Relaxed structures: Pd2Al with Sn on 4 of 8 Al sites

The cell and atoms relaxed within their starting symmetry. The learned potential PET-MAD chose the sites of any additives.

The crystal (Al2Pd8Sn2), relaxed in r2SCAN:
{"group": "Pmc2_1", "cell": {"a": 4.139, "b": 8.077, "c": 5.593}, "sites": [["Al", "2a", 0, 0.1364, 0.6993], ["Pd", "2a", 0, 0.1721, 0.1491], ["Pd", "2a", 0, 0.4549, 0.5698], ["Pd", "2b", 0.5, 0.0405, 0.4533], ["Pd", "2b", 0.5, 0.2984, 0.8286], ["Sn", "2b", 0.5, 0.3597, 0.2999]]}
